Relaxed structures: F-43m ZnTe(110) on R-3m CuCrO2(1-102)

2 cells of ZnTe(110) on 3 of CuCrO2(1-102), with [001] along [1-10-1]; the film is strained by +3.5% and −2.0% in the plane and +0.1% along its normal. The learned potential PET-MAD placed the film on the substrate, for up to three pairs of terminations. DFT then relaxed up to 6 Å on each side of the interface, with the rest of the substrate held and the rest of the film rigid, and the same atoms of each slab alone.

The interface (24 Cr, 24 Cu, 48 O, 18 Te and 18 Zn atoms), relaxed in r2SCAN+rVV10:
132
Lattice="0 5.962 0 -8.9077 0 0 0 0 50.4" pbc="T T F"
O -8.906 3.904 6.541
O -5.936 3.904 6.541
O -2.967 3.904 6.541
Cr -7.422 2.896 7.129
Cr -4.452 2.896 7.129
Cr -1.483 2.896 7.129
Cu -8.906 5.671 7.111
Cu -5.937 5.671 7.111
Cu -2.968 5.671 7.111
O -5.94 1.534 7.504
O -2.97 1.534 7.504
O -0.001 1.534 7.504
O -7.423 3.154 9.046
O -4.453 3.154 9.046
O -1.484 3.154 9.046
Cr -5.939 1.928 9.487
Cr -2.97 1.928 9.487
Cr -0.001 1.928 9.487
Cu -7.422 4.929 9.539
Cu -4.453 4.929 9.539
Cu -1.483 4.929 9.539
O -7.424 0.74 10.021
O -4.455 0.74 10.021
O -1.486 0.74 10.021
O -5.939 2.414 11.432
O -2.969 2.414 11.432
O 0 2.414 11.432
Cr -7.423 1.199 11.946
Cr -4.454 1.199 11.946
Cr -1.485 1.199 11.946
Cu -5.939 4.18 11.946
Cu -2.969 4.18 11.946
Cu 0 4.18 11.946
O -5.939 5.946 12.461
O -2.969 5.946 12.461
O 0 5.946 12.461
O -7.423 1.718 13.863
O -4.454 1.718 13.863
O -1.485 1.718 13.863
Cr -5.939 0.502 14.378
Cr -2.969 0.502 14.378
Cr 0 0.502 14.378
Cu -7.423 3.484 14.378
Cu -4.454 3.484 14.378
Cu -1.485 3.484 14.378
O -7.423 5.25 14.893
O -4.454 5.25 14.893
O -1.485 5.25 14.893
O -5.939 1.021 16.295
O -2.969 1.021 16.295
O 0 1.021 16.295
Cu -5.939 2.787 16.81
Cu -2.969 2.787 16.81
Cu 0 2.787 16.81
Cr -7.423 5.768 16.81
Cr -4.454 5.768 16.81
Cr -1.485 5.768 16.81
O -5.939 4.553 17.324
O -2.969 4.553 17.324
O 0 4.553 17.324
O -7.423 0.324 18.727
O -4.454 0.324 18.727
O -1.485 0.324 18.727
Cu -7.423 2.09 19.241
Cu -4.454 2.09 19.241
Cu -1.485 2.09 19.241
Cr -5.939 5.071 19.241
Cr -2.969 5.071 19.241
Cr 0 5.071 19.241
O -7.429 3.854 19.745
O -4.449 3.854 19.744
O -1.485 3.854 19.775
O -5.941 5.555 21.152
O -2.966 5.572 21.169
O -0.007 5.572 21.169
Cu -5.941 1.351 21.685
Cu -2.965 1.371 21.728
Cu -0.01 1.372 21.728
Cr -4.445 4.35 21.667
Cr -7.436 4.35 21.668
Cr -1.487 4.356 21.718
O -5.941 3.134 22.143
O -2.963 3.142 22.259
O -0.011 3.142 22.26
O -7.407 4.878 23.541
O -4.479 4.878 23.538
O -1.489 4.879 23.626
Cu -1.489 0.761 23.925
Cu -7.353 0.74 23.989
Cu -4.531 0.74 23.986
Cr -5.942 3.574 24.012
Cr -8.869 3.673 24.189
Cr -3.017 3.673 24.188
O -7.38 2.48 24.606
O -4.503 2.48 24.603
O -1.49 2.462 24.765
Zn -5.956 0.712 26.407
Zn -1.5 1.269 26.43
Te -8.357 5.415 26.499
Te -3.553 5.416 26.498
Te -5.957 2.471 28.46
Te -1.502 2.541 28.693
Zn -8.178 3.968 28.675
Zn -3.736 3.966 28.672
Zn -5.955 1.052 30.713
Zn -1.502 0.944 30.785
Te -8.151 5.508 30.795
Te -3.76 5.506 30.793
Te -5.957 2.51 32.92
Te -1.503 2.51 32.92
Zn -8.184 3.97 32.92
Zn -3.73 3.97 32.92
Zn -5.957 0.989 35.074
Zn -1.503 0.989 35.074
Te -8.184 5.491 35.074
Te -3.73 5.491 35.074
Te -5.957 2.51 37.229
Te -1.503 2.51 37.229
Zn -8.184 3.97 37.229
Zn -3.73 3.97 37.229
Zn -5.955 0.978 39.356
Zn -1.501 0.978 39.356
Te -8.183 5.476 39.396
Te -3.729 5.476 39.396
Te -5.959 2.513 41.508
Te -1.505 2.513 41.508
Zn -8.185 3.979 41.598
Zn -3.731 3.979 41.598
Zn -5.96 0.521 43.163
Zn -1.506 0.521 43.163
Te -8.185 5.317 43.861
Te -3.731 5.317 43.861

The strained slab of F-43m ZnTe(110) alone (18 Te and 18 Zn atoms), relaxed in r2SCAN+rVV10:
36
Lattice="0 5.962 0 -8.9077 0 0 0 0 30.72" pbc="T T F"
Te -8.191 5.347 6.573
Te -3.736 5.346 6.574
Zn -5.965 0.546 7.271
Zn -1.512 0.547 7.272
Zn -8.19 4.006 8.837
Zn -3.736 4.006 8.838
Te -5.964 2.538 8.928
Te -1.51 2.539 8.929
Te -8.188 5.502 11.039
Te -3.735 5.502 11.039
Zn -5.96 1.002 11.079
Zn -1.506 1.002 11.08
Te -5.962 2.537 13.206
Te -1.508 2.537 13.206
Zn -8.189 3.997 13.206
Zn -3.735 3.997 13.206
Zn -5.962 1.016 15.36
Zn -1.508 1.016 15.36
Te -8.189 5.518 15.36
Te -3.735 5.518 15.36
Te -5.962 2.537 17.515
Te -1.508 2.537 17.515
Zn -8.189 3.997 17.515
Zn -3.735 3.997 17.515
Zn -5.96 1.005 19.642
Zn -1.506 1.005 19.642
Te -8.188 5.503 19.682
Te -3.734 5.503 19.682
Te -5.964 2.54 21.794
Te -1.51 2.54 21.794
Zn -8.19 4.006 21.883
Zn -3.736 4.006 21.883
Zn -5.965 0.548 23.449
Zn -1.511 0.548 23.449
Te -8.19 5.344 24.147
Te -3.736 5.344 24.147
